Relaxed structures from a DFT study of an O vacancy holding one H in amorphous InGaZnO4

They can include metastable forms and reference structures, such as a clean host or a free molecule. Learned potentials proposed many of the starting structures, and made any amorphous part.

A periodic cell (24 Ga, 24 In, 96 O and 24 Zn atoms), relaxed in r2SCAN:
168
Lattice="12.9342 0 0 0 12.9342 0 0 0 12.9342" pbc="T T T"
O 1.064 1.432 0.04
O 11.536 8.571 0.115
O 0.413 11.298 0.114
O 11.997 3.207 0.189
O 1.926 4.46 0.217
In 7.75 8.716 0.294
In 10.17 11.797 0.29
O 5.326 11.296 0.449
In 10.203 4.109 0.702
O 8.22 5.271 0.849
O 10.962 6.058 0.842
Zn 3.773 3.826 0.851
O 0.935 7.037 0.856
O 8.793 2.559 0.973
Zn 7.084 3.632 1.111
O 2.67 9.578 1.085
Zn 7.072 11.422 1.311
O 10.962 0.315 1.48
O 4.582 7.525 1.514
Ga 1.569 10.99 1.549
Zn 2.132 1.346 1.632
Zn 12.147 1.874 1.585
In 4.648 9.8 1.743
O 2.729 12.431 1.74
Ga 10.813 8.823 1.81
O 9.093 8.094 1.857
Zn 12.489 6.308 1.996
In 2.491 7.638 1.963
O 6.705 9.517 2.019
O 10.468 10.59 2.249
O 7.916 12.775 2.224
O 5.621 3.984 2.325
Ga 8.694 6.344 2.26
O 3.05 2.829 2.511
In 9.381 1.315 2.704
O 10.747 2.988 2.701
O 0.425 0.92 2.798
In 5.182 5.948 2.92
Zn 11.951 12.197 2.91
O 0.459 10.83 3.005
O 5.24 0.582 3.06
O 3.017 5.868 3.101
O 11.856 7.942 3.084
O 0.012 4.935 3.228
Zn 4.904 2.478 3.306
O 7.124 6.64 3.308
Ga 3.724 12.504 3.283
In 1.86 4.147 3.61
O 4.207 10.766 3.588
Zn 7.239 8.688 3.723
Ga 6.889 0.009 3.831
O 9.618 5.784 3.759
O 2.529 8.596 3.793
O 10.424 12.865 4.142
O 7.821 1.578 4.205
In 11.322 4.171 4.296
In 0.462 9.212 4.348
In 9.637 10.856 4.396
O 7.465 11.203 4.44
Ga 0.953 0.997 4.544
O 2.783 0.451 4.642
In 10.641 7.51 4.845
O 0.9 2.789 4.946
Zn 7.89 5.644 4.947
O 8.89 8.771 4.899
Zn 2.575 6.727 4.967
O 5.712 8.944 5.016
Ga 3.604 9.614 5.012
O 5.023 6.03 5.07
O 11.486 9.679 5.178
O 5.078 2.797 5.291
O 0.756 7.355 5.35
O 12.853 0.022 5.686
O 2.673 4.726 5.664
O 5.992 12.901 5.72
O 11.181 5.659 5.8
Ga 6.223 10.819 5.805
O 11.002 2.803 5.895
Ga 4.508 4.482 5.92
O 8.058 4.059 6.015
O 1.776 10.038 5.973
In 7.109 2.109 6.082
In 10.815 0.612 6.179
In 4.145 0.883 6.224
Ga 5.395 7.541 6.241
O 3.478 7.998 6.257
O 4.417 10.736 6.312
O 7.22 6.786 6.394
O 9.976 11.466 6.466
Zn 0.94 11.701 6.707
Zn 8.228 8.437 6.79
In 1.392 3.385 6.871
Ga 9.626 3.56 6.875
In 12.73 6.493 6.924
O 8.934 1.769 7.145
O 10.947 7.961 7.11
Ga 11.191 9.924 7.053
Ga 2.065 8.712 7.331
O 7.195 10.087 7.264
O 2.691 12.562 7.436
O 3.241 2.426 7.511
O 5.292 4.633 7.605
O 5.817 1.659 7.885
O 0.491 4.852 7.945
O 12.628 10.769 7.888
Zn 8.637 11.281 7.864
O 0.598 1.83 8.019
Ga 3.674 11.11 7.968
O 0.88 7.697 8.23
O 5.501 7.702 8.161
Ga 4.758 3.08 8.423
O 9.816 4.703 8.369
In 6.868 6.073 8.412
Zn 10.179 6.617 8.377
O 10.943 0.512 8.498
O 8.493 7.578 8.629
Zn 2.154 1.002 8.706
O 2.866 9.65 8.729
O 10.139 10.219 8.749
Zn 6.063 0.148 9.04
Zn 9.112 1.201 9.011
O 5.15 11.408 8.965
O 7.959 12.581 9.106
In 5.989 9.442 9.163
Ga 12.264 1.604 9.298
In 11.599 11.608 9.523
Zn 0.324 4.506 9.804
O 11.742 3.212 9.978
Zn 0.073 7.641 9.961
Ga 10.037 3.944 10.09
In 9.428 8.813 10.13
O 4.497 3.282 10.184
O 11.074 7.376 10.185
O 12.905 0.13 10.29
O 8.895 2.559 10.297
O 7.057 5.237 10.255
O 7.644 9.876 10.318
O 2.912 0.771 10.4
O 1.466 3.203 10.75
O 0.702 9.182 10.944
In 2.773 9.222 10.908
O 0.386 6.008 11.037
O 4.86 9.529 10.998
Ga 3.119 2.457 11.078
In 7.853 11.77 11.087
O 5.898 12.734 11.164
Zn 5.856 4.161 11.289
O 11.051 10.796 11.434
O 9.922 5.073 11.538
O 2.892 11.246 11.556
Ga 4.721 11.302 11.629
In 1.464 12.743 11.715
Zn 7.964 6.025 11.789
O 9.204 0.148 11.854
O 3.107 7.259 11.87
O 9.108 7.708 11.907
Zn 8.483 1.911 12.079
Ga 10.791 6.825 12.064
Ga 12.506 9.871 12.192
Zn 5.424 1.262 12.318
O 6.66 2.694 12.341
Ga 1.646 6.12 12.349
O 6.495 7.383 12.294
Ga 0.726 3.197 12.452
Ga 4.795 6.88 12.63
O 4.848 5.06 12.727
O 3.795 2.107 12.767
O 8.358 10.691 12.905

A periodic cell (24 Ga, 1 H, 24 In, 95 O and 24 Zn atoms, charge +1), relaxed in r2SCAN:
168
Lattice="12.9342 0 0 0 12.9342 0 0 0 12.9342" pbc="T T T"
O 1.06 1.438 0.045
O 11.547 8.562 0.134
O 0.4 11.309 0.135
O 12.013 3.228 0.206
O 1.934 4.473 0.238
In 7.769 8.706 0.292
In 10.162 11.809 0.287
O 5.36 11.315 0.361
In 10.202 4.101 0.695
Zn 3.784 3.822 0.838
O 8.219 5.269 0.846
O 10.944 6.061 0.872
O 0.951 7.046 0.893
O 8.791 2.56 0.975
Zn 7.077 3.633 1.107
O 2.657 9.583 1.089
Zn 7.09 11.424 1.281
O 10.959 0.322 1.48
O 4.566 7.522 1.508
Zn 2.15 1.348 1.625
Zn 12.165 1.866 1.571
In 4.672 9.799 1.599
Ga 1.573 11.006 1.551
O 2.748 12.431 1.728
Ga 10.819 8.819 1.819
O 9.101 8.092 1.89
Zn 12.498 6.276 1.983
In 2.493 7.674 2.007
O 6.715 9.522 1.979
O 7.946 12.764 2.203
O 5.609 3.994 2.319
Ga 8.712 6.329 2.26
O 10.482 10.585 2.276
O 3.055 2.841 2.512
In 9.39 1.333 2.702
O 10.764 2.998 2.701
O 0.433 0.91 2.794
In 5.185 5.955 2.926
Zn 11.943 12.216 2.912
O 0.471 10.864 3.024
O 5.251 0.585 3.06
O 11.883 7.939 3.111
O 3.003 5.935 3.181
Zn 4.908 2.48 3.298
O 0.048 4.992 3.297
O 7.134 6.628 3.299
Ga 3.756 12.471 3.261
O 4.333 10.745 3.466
In 1.877 4.144 3.626
Zn 7.269 8.688 3.675
Ga 6.906 0.012 3.783
O 9.618 5.779 3.781
O 2.478 8.717 3.836
O 7.812 1.579 4.194
O 10.417 12.881 4.151
In 11.328 4.182 4.296
In 0.386 9.204 4.27
In 9.628 10.872 4.394
O 7.445 11.22 4.44
Ga 0.972 0.966 4.536
O 2.796 0.395 4.624
Ga 3.911 9.481 4.829
Zn 7.867 5.622 4.939
In 10.598 7.517 4.858
O 5.717 8.826 4.941
O 8.88 8.794 4.897
O 0.946 2.755 4.953
Zn 2.585 6.72 5.026
O 5.049 5.982 5.084
O 11.491 9.681 5.196
O 5.052 2.78 5.288
O 2.652 4.743 5.694
O 11.297 5.72 5.745
O 0.91 7.638 5.655
O 12.852 12.93 5.675
O 5.982 12.918 5.75
O 11.008 2.828 5.907
Ga 4.49 4.457 5.938
Ga 6.235 10.967 5.855
O 8.048 4.046 6.016
In 7.1 2.101 6.079
In 10.81 0.619 6.185
In 4.118 0.9 6.211
Ga 5.423 7.483 6.247
O 3.51 8.044 6.212
O 4.374 10.728 6.173
H 1.608 10.098 6.27
O 7.25 6.772 6.402
O 9.965 11.456 6.467
Zn 8.218 8.444 6.792
Zn 0.882 11.742 6.809
In 1.359 3.371 6.887
Ga 9.609 3.543 6.886
In 12.714 6.52 7.003
O 8.934 1.751 7.134
O 10.917 7.966 7.127
Ga 11.162 9.927 7.072
Ga 1.985 8.64 7.242
O 7.174 10.098 7.236
O 2.659 12.52 7.413
O 3.227 2.415 7.518
O 5.284 4.624 7.615
O 5.811 1.662 7.872
O 12.593 10.769 7.923
Ga 3.657 11.043 7.871
Zn 8.63 11.278 7.874
O 0.592 1.784 8.015
O 0.461 4.834 7.964
O 5.503 7.677 8.149
O 0.913 7.647 8.333
Ga 4.753 3.071 8.431
O 9.805 4.71 8.364
In 6.878 6.057 8.424
Zn 10.15 6.629 8.414
O 10.934 0.512 8.498
O 8.468 7.6 8.643
O 2.839 9.602 8.636
Zn 2.162 0.976 8.705
O 10.117 10.223 8.768
O 5.143 11.384 8.838
Zn 6.042 0.134 9.006
Zn 9.098 1.197 9.012
In 5.987 9.427 9.139
O 7.943 12.58 9.097
Ga 12.259 1.603 9.304
In 11.562 11.618 9.558
Zn 0.307 4.526 9.833
O 11.736 3.212 9.974
Zn 0.049 7.635 10.02
Ga 10.032 3.943 10.088
O 4.503 3.259 10.193
O 11.05 7.374 10.188
In 9.412 8.821 10.157
O 12.881 0.132 10.308
O 8.886 2.563 10.291
O 7.072 5.225 10.264
O 7.623 9.881 10.313
O 2.899 0.766 10.405
O 1.467 3.223 10.757
In 2.75 9.208 10.819
O 4.828 9.539 10.937
O 0.687 9.194 10.954
Ga 3.108 2.455 11.078
O 0.319 5.999 11.116
In 7.827 11.774 11.083
O 5.861 12.738 11.087
Zn 5.862 4.149 11.285
O 9.933 5.065 11.545
O 11.042 10.787 11.456
O 2.861 11.228 11.527
Ga 4.688 11.312 11.562
In 1.449 12.742 11.72
O 9.188 0.147 11.842
Zn 7.953 6.025 11.802
O 3.094 7.262 11.849
O 9.113 7.694 11.923
Zn 8.475 1.912 12.075
Ga 10.801 6.802 12.069
Ga 12.506 9.875 12.215
Zn 5.41 1.254 12.278
O 6.652 2.679 12.346
O 6.48 7.397 12.289
Ga 1.644 6.134 12.372
Ga 0.738 3.212 12.462
Ga 4.781 6.875 12.612
O 4.854 5.058 12.716
O 3.786 2.097 12.768
O 8.377 10.681 12.888

A periodic cell (24 Ga, 1 H, 24 In, 95 O and 24 Zn atoms, charge +1), relaxed in HSE06:
168
Lattice="12.9342 0 0 0 12.9342 0 0 0 12.9342" pbc="T T T"
O 1.079 1.438 0.038
O 11.541 8.586 0.141
O 0.432 11.303 0.139
O 12.007 3.209 0.206
O 1.925 4.477 0.219
In 7.785 8.7 0.31
In 10.154 11.816 0.266
O 5.368 11.289 0.374
In 10.209 4.105 0.681
Zn 3.763 3.821 0.825
O 10.979 6.045 0.833
O 8.237 5.271 0.852
O 0.981 7.042 0.9
O 8.802 2.571 0.969
Zn 7.08 3.643 1.098
O 2.682 9.585 1.121
Zn 7.11 11.407 1.283
O 10.934 0.304 1.484
O 4.569 7.518 1.529
Zn 2.124 1.341 1.644
Zn 12.132 1.862 1.585
In 4.688 9.793 1.621
Ga 1.584 11 1.562
Ga 10.817 8.824 1.826
O 2.74 12.433 1.758
O 9.112 8.065 1.876
Zn 12.511 6.277 1.974
In 2.505 7.679 2.016
O 6.729 9.514 1.987
O 7.916 12.789 2.196
O 5.612 3.998 2.324
Ga 8.695 6.32 2.279
O 10.455 10.577 2.299
O 3.037 2.849 2.516
In 9.377 1.332 2.699
O 10.742 2.994 2.708
O 0.412 0.912 2.804
In 5.174 5.944 2.937
Zn 11.923 12.197 2.911
O 0.461 10.845 3.018
O 5.238 0.586 3.108
O 11.878 7.937 3.112
O 2.998 5.934 3.184
Zn 4.892 2.491 3.301
O 0.038 4.958 3.275
O 7.122 6.608 3.303
Ga 3.753 12.462 3.278
O 4.33 10.739 3.468
In 1.871 4.148 3.634
Zn 7.253 8.663 3.686
Ga 6.906 0.025 3.78
O 9.608 5.781 3.794
O 2.473 8.715 3.841
O 7.812 1.576 4.211
O 10.394 12.87 4.16
In 11.314 4.19 4.285
In 0.383 9.198 4.269
In 9.617 10.868 4.412
Ga 0.961 0.97 4.539
O 7.433 11.256 4.471
O 2.784 0.391 4.629
Ga 3.916 9.469 4.825
In 10.604 7.525 4.856
O 5.692 8.778 4.916
O 8.882 8.791 4.891
O 0.976 2.75 4.965
Zn 7.86 5.608 4.955
Zn 2.583 6.72 5.026
O 5.04 5.968 5.084
O 11.496 9.664 5.2
O 5.049 2.783 5.298
O 0.911 7.64 5.647
O 12.838 0.011 5.679
O 2.65 4.738 5.691
O 11.325 5.74 5.713
O 5.959 0.011 5.806
O 10.996 2.832 5.881
Ga 4.481 4.455 5.946
Ga 6.233 11.022 5.89
O 8.048 4.027 6.029
In 7.103 2.095 6.093
In 10.8 0.618 6.174
In 4.099 0.923 6.191
Ga 5.407 7.473 6.24
O 3.503 8.036 6.22
O 4.385 10.711 6.162
H 1.615 10.09 6.257
O 7.228 6.759 6.413
O 9.973 11.436 6.475
Zn 8.19 8.438 6.779
Zn 0.87 11.751 6.807
In 1.375 3.369 6.888
Ga 9.612 3.527 6.883
In 12.726 6.52 6.984
O 8.954 1.733 7.12
O 10.917 7.956 7.124
Ga 11.167 9.913 7.074
Ga 1.987 8.637 7.244
O 7.179 10.106 7.226
O 2.659 12.518 7.397
O 3.25 2.41 7.511
O 5.259 4.645 7.624
Ga 3.652 11.043 7.847
O 5.869 1.709 7.904
O 0.485 4.843 7.94
O 12.59 10.767 7.92
Zn 8.646 11.259 7.896
O 0.614 1.802 8.026
O 5.507 7.71 8.141
O 0.89 7.661 8.316
Ga 4.767 3.079 8.433
O 9.84 4.69 8.354
In 6.839 6.083 8.437
Zn 10.145 6.615 8.402
O 10.953 0.507 8.497
O 8.464 7.582 8.63
O 2.836 9.612 8.63
Zn 2.177 0.966 8.699
O 10.136 10.211 8.789
O 5.153 11.396 8.779
Zn 6.056 0.137 8.99
Zn 9.111 1.188 9.005
In 5.976 9.457 9.126
O 7.954 12.575 9.105
Ga 12.275 1.599 9.302
In 11.576 11.617 9.552
Zn 0.343 4.52 9.812
O 11.758 3.209 9.967
Zn 0.05 7.642 10.021
Ga 10.06 3.936 10.083
In 9.389 8.795 10.129
O 4.483 3.259 10.186
O 11.044 7.374 10.197
O 12.898 0.123 10.295
O 8.922 2.555 10.286
O 7.035 5.255 10.265
O 7.629 9.892 10.271
O 2.89 0.763 10.409
O 1.464 3.211 10.764
In 2.752 9.225 10.813
O 4.822 9.567 10.907
O 0.698 9.191 10.967
Ga 3.099 2.448 11.077
O 0.372 6.004 11.081
In 7.812 11.764 11.078
O 5.856 12.72 11.092
Zn 5.829 4.16 11.28
O 9.924 5.063 11.532
O 11.083 10.841 11.472
O 2.861 11.232 11.537
Ga 4.682 11.311 11.592
In 1.446 12.741 11.719
Zn 7.942 6.033 11.8
O 9.14 0.135 11.862
O 3.11 7.283 11.854
O 9.103 7.705 11.909
Zn 8.479 1.924 12.068
Ga 10.778 6.806 12.061
Ga 12.516 9.885 12.221
Zn 5.425 1.272 12.253
O 6.659 2.698 12.333
O 6.48 7.416 12.32
Ga 1.659 6.146 12.363
Ga 0.733 3.207 12.464
Ga 4.784 6.884 12.63
O 4.848 5.073 12.726
O 3.801 2.107 12.752
O 8.382 10.666 12.877

A periodic cell (24 Ga, 24 In, 96 O and 24 Zn atoms), relaxed in HSE06:
168
Lattice="12.9342 0 0 0 12.9342 0 0 0 12.9342" pbc="T T T"
O 1.085 1.43 0.029
O 11.529 8.589 0.119
O 0.441 11.289 0.118
O 11.998 3.197 0.198
O 1.914 4.467 0.2
In 7.761 8.71 0.308
In 10.16 11.797 0.28
O 5.329 11.274 0.468
In 10.208 4.112 0.687
Zn 3.749 3.825 0.833
O 10.987 6.045 0.812
O 8.236 5.273 0.855
O 0.959 7.03 0.866
O 8.805 2.569 0.967
Zn 7.088 3.641 1.1
O 2.691 9.578 1.118
Zn 7.089 11.407 1.323
O 10.938 0.301 1.486
O 4.582 7.517 1.532
Zn 2.106 1.337 1.649
Zn 12.114 1.872 1.603
Ga 1.578 10.983 1.559
O 9.098 8.071 1.845
Ga 10.809 8.825 1.814
In 4.66 9.793 1.765
O 2.721 12.43 1.768
Zn 12.495 6.306 1.992
In 2.501 7.64 1.972
O 6.711 9.505 2.026
O 7.887 12.795 2.228
O 5.623 3.99 2.326
Ga 8.681 6.336 2.275
O 10.445 10.584 2.259
O 3.03 2.839 2.51
In 9.365 1.312 2.702
O 10.724 2.984 2.712
O 0.408 0.922 2.809
In 5.173 5.937 2.926
Zn 11.936 12.186 2.909
O 0.449 10.811 2.999
O 5.231 0.586 3.086
O 3.013 5.867 3.105
O 11.842 7.937 3.086
O 0.003 4.914 3.224
Zn 4.889 2.487 3.302
O 7.113 6.624 3.312
Ga 3.728 12.498 3.294
In 1.853 4.152 3.616
O 4.204 10.759 3.594
Zn 7.241 8.667 3.728
Ga 6.884 0.017 3.844
O 9.606 5.786 3.771
O 2.517 8.598 3.795
O 7.824 1.574 4.219
O 10.409 12.855 4.152
In 11.305 4.179 4.29
In 0.455 9.209 4.349
In 9.634 10.854 4.415
Ga 0.951 1.001 4.547
O 7.47 11.221 4.457
O 2.779 0.449 4.643
In 10.647 7.515 4.845
O 8.9 8.766 4.898
O 0.931 2.785 4.956
Zn 7.889 5.634 4.962
Zn 2.576 6.729 4.968
O 5.734 8.944 5.024
Ga 3.576 9.62 5.014
O 5.009 6.037 5.069
O 11.489 9.671 5.185
O 5.081 2.809 5.293
O 0.756 7.358 5.338
O 12.848 0.037 5.691
O 2.675 4.724 5.66
O 5.974 12.906 5.73
O 11.204 5.676 5.777
Ga 6.221 10.807 5.801
O 10.99 2.804 5.875
Ga 4.504 4.489 5.92
O 8.061 4.045 6.027
O 1.768 10.035 5.973
In 7.113 2.109 6.085
In 10.813 0.611 6.17
In 4.143 0.898 6.202
Ga 5.386 7.549 6.236
O 3.475 8.007 6.256
O 4.417 10.719 6.303
O 7.199 6.774 6.407
O 9.987 11.455 6.476
Zn 0.93 11.703 6.708
Zn 8.206 8.43 6.782
In 1.407 3.385 6.869
Ga 9.627 3.542 6.877
In 12.744 6.493 6.906
O 8.945 1.753 7.134
O 10.952 7.954 7.111
Ga 11.194 9.915 7.06
Ga 2.066 8.718 7.334
O 7.2 10.091 7.258
O 2.697 12.562 7.42
O 3.258 2.42 7.494
O 5.274 4.645 7.608
O 5.847 1.68 7.886
O 0.514 4.861 7.921
O 12.62 10.773 7.894
Ga 3.675 11.113 7.949
Zn 8.646 11.267 7.878
O 0.617 1.85 8.033
O 0.867 7.71 8.213
O 5.503 7.734 8.156
Ga 4.766 3.08 8.411
O 9.851 4.682 8.362
In 6.829 6.097 8.424
Zn 10.175 6.604 8.366
O 10.96 0.514 8.499
O 8.489 7.559 8.618
Zn 2.168 0.993 8.694
O 2.861 9.663 8.724
O 10.152 10.211 8.77
O 5.157 11.415 8.923
Zn 6.08 0.142 9.017
Zn 9.123 1.195 9.004
O 7.97 12.577 9.117
In 5.983 9.468 9.156
Ga 12.281 1.604 9.3
In 11.602 11.613 9.523
Zn 0.359 4.504 9.785
O 11.764 3.212 9.978
Zn 0.075 7.65 9.958
Ga 10.063 3.939 10.088
In 9.408 8.788 10.105
O 4.487 3.266 10.168
O 11.069 7.379 10.193
O 12.914 0.124 10.283
O 8.931 2.553 10.295
O 7.022 5.264 10.255
O 7.652 9.884 10.286
O 2.898 0.765 10.399
O 1.468 3.198 10.757
In 2.775 9.236 10.902
O 0.434 6.016 11.003
O 0.712 9.179 10.959
O 4.854 9.552 10.975
Ga 3.112 2.447 11.07
In 7.84 11.759 11.087
O 5.893 12.711 11.173
Zn 5.826 4.164 11.279
O 9.915 5.073 11.527
O 11.085 10.843 11.452
O 2.891 11.248 11.569
Ga 4.716 11.297 11.662
In 1.46 12.74 11.713
Zn 7.955 6.033 11.785
O 9.164 0.132 11.875
O 3.117 7.28 11.876
O 9.098 7.719 11.895
Zn 8.49 1.918 12.073
Ga 10.772 6.832 12.06
Ga 12.513 9.879 12.198
Zn 5.44 1.274 12.298
O 6.667 2.708 12.328
Ga 1.655 6.132 12.341
O 6.492 7.397 12.322
Ga 0.724 3.192 12.453
Ga 4.795 6.886 12.644
O 3.81 2.117 12.746
O 4.838 5.071 12.726
O 8.356 10.677 12.9

A periodic cell (24 Ga, 1 H, 24 In, 95 O and 24 Zn atoms, charge -1), relaxed in r2SCAN:
168
Lattice="12.9342 0 0 0 12.9342 0 0 0 12.9342" pbc="T T T"
O 0.396 11.333 0.048
O 11.528 8.6 0.095
O 11.989 3.248 0.19
O 1.899 4.487 0.288
In 7.73 8.73 0.257
In 10.154 11.81 0.255
O 5.288 11.423 0.598
In 10.19 4.12 0.709
Zn 3.767 3.827 0.825
O 8.233 5.272 0.832
O 10.924 6.093 0.857
O 0.947 7.099 0.93
O 8.769 2.564 0.993
Zn 7.074 3.656 1.098
O 2.692 9.62 1.134
Zn 7.094 11.438 1.341
O 10.927 0.343 1.445
O 4.562 7.542 1.541
Ga 1.551 11.043 1.488
Zn 2.079 1.42 1.603
Zn 12.108 1.901 1.57
O 2.683 12.502 1.693
O 9.074 8.124 1.827
Ga 10.781 8.865 1.779
In 4.665 9.839 1.841
Zn 12.46 6.339 2.003
O 6.708 9.517 2.002
In 2.483 7.716 2.072
Ga 8.761 6.355 2.227
O 10.409 10.622 2.207
O 5.59 4.02 2.279
O 7.907 12.78 2.29
O 3.036 2.876 2.499
In 9.35 1.317 2.732
O 10.72 2.99 2.71
O 0.4 0.94 2.754
O 0.345 10.796 2.842
In 5.191 5.979 2.922
Zn 11.909 12.219 2.869
O 5.286 0.672 3.004
O 11.802 7.976 3.062
O 12.927 4.943 3.195
O 3.003 5.969 3.204
O 7.171 6.64 3.241
Ga 3.751 12.647 3.179
Zn 4.897 2.539 3.313
In 1.855 4.2 3.615
O 4.167 10.908 3.608
O 9.681 5.803 3.727
Zn 7.317 8.673 3.694
O 2.458 8.709 3.938
Ga 6.843 12.889 3.901
O 10.424 12.874 4.121
In 0.325 9.207 4.238
O 7.808 1.489 4.326
In 11.337 4.173 4.304
In 9.586 10.877 4.39
O 7.437 11.129 4.424
Ga 0.937 1.041 4.498
O 2.795 0.586 4.561
O 0.82 2.831 4.903
Zn 7.791 5.705 4.913
In 10.655 7.461 4.879
O 8.934 8.738 4.93
Ga 2.887 10.344 4.941
O 5.234 5.899 5.018
Zn 2.492 6.839 5.008
O 5.886 8.834 5.033
O 11.446 9.729 5.148
O 0.592 7.314 5.227
O 5.104 2.787 5.292
O 12.864 0.042 5.635
O 2.678 4.645 5.646
O 5.756 12.61 5.615
Ga 6.047 10.639 5.722
O 11.012 2.784 5.885
O 8.163 4.138 5.928
Ga 4.503 4.495 5.917
O 11.163 5.618 5.872
In 7.139 2.294 6.096
In 10.846 0.616 6.163
In 4.139 0.861 6.198
Ga 5.36 7.511 6.241
O 4.208 10.33 6.329
O 7.211 6.77 6.444
Zn 1.005 11.516 6.353
O 9.949 11.513 6.446
O 3.51 7.351 6.552
In 1.385 3.343 6.842
Zn 8.11 8.481 6.77
H 1.659 9.393 6.763
Ga 9.696 3.644 6.866
In 12.796 6.503 6.954
Ga 11.203 9.946 7.019
O 11.108 7.971 7.128
O 8.906 1.908 7.2
O 7.109 10.117 7.254
O 2.681 12.43 7.384
O 3.227 2.353 7.502
O 5.338 4.563 7.59
Ga 2.385 8.337 7.651
O 12.656 10.849 7.745
O 5.812 1.595 7.779
Zn 8.579 11.271 7.802
O 0.369 4.743 7.902
O 0.591 1.798 7.995
Ga 3.627 10.97 7.97
O 5.559 7.722 8.223
Zn 10.223 6.652 8.339
Ga 4.759 3.017 8.377
O 9.841 4.742 8.392
In 6.904 6.104 8.438
O 10.925 0.547 8.47
O 1.09 7.329 8.453
Zn 2.113 0.872 8.628
O 8.553 7.608 8.595
O 10.159 10.236 8.691
Zn 6.057 0.089 8.95
O 5.107 11.399 8.918
Zn 9.091 1.232 9.005
O 3.15 9.451 8.951
O 7.957 12.594 9.076
In 5.915 9.453 9.246
Ga 12.255 1.63 9.273
In 11.618 11.631 9.429
Zn 0.342 4.566 9.787
O 11.771 3.224 10.004
Zn 0.101 7.615 10.039
O 4.551 3.188 10.149
Ga 10.064 3.96 10.095
In 9.451 8.842 10.104
O 11.098 7.413 10.194
O 12.883 0.142 10.262
O 8.925 2.576 10.321
O 7.08 5.232 10.258
O 7.658 9.891 10.285
O 2.852 0.772 10.351
O 1.512 3.304 10.754
Ga 3.111 2.447 11.028
O 0.732 9.193 10.961
In 2.817 9.246 11.087
In 7.839 11.784 11.055
O 0.309 5.973 11.166
O 4.932 9.59 11.195
O 5.887 12.734 11.174
Zn 5.846 4.167 11.254
O 11.029 10.806 11.364
O 9.939 5.091 11.54
O 2.899 11.294 11.638
In 1.439 12.778 11.692
O 9.179 0.161 11.839
Zn 7.979 6.026 11.79
Ga 4.726 11.358 11.774
O 3.091 7.265 11.926
O 9.103 7.725 11.882
Zn 8.483 1.928 12.089
Ga 10.796 6.837 12.053
Ga 12.478 9.899 12.146
Zn 5.429 1.29 12.3
O 6.66 2.72 12.329
O 6.489 7.352 12.311
Ga 0.714 3.259 12.431
Ga 1.621 6.146 12.43
O 3.78 2.115 12.727
O 4.813 5.058 12.675
Ga 4.785 6.879 12.665
O 1.044 1.484 12.925
O 8.322 10.714 12.886
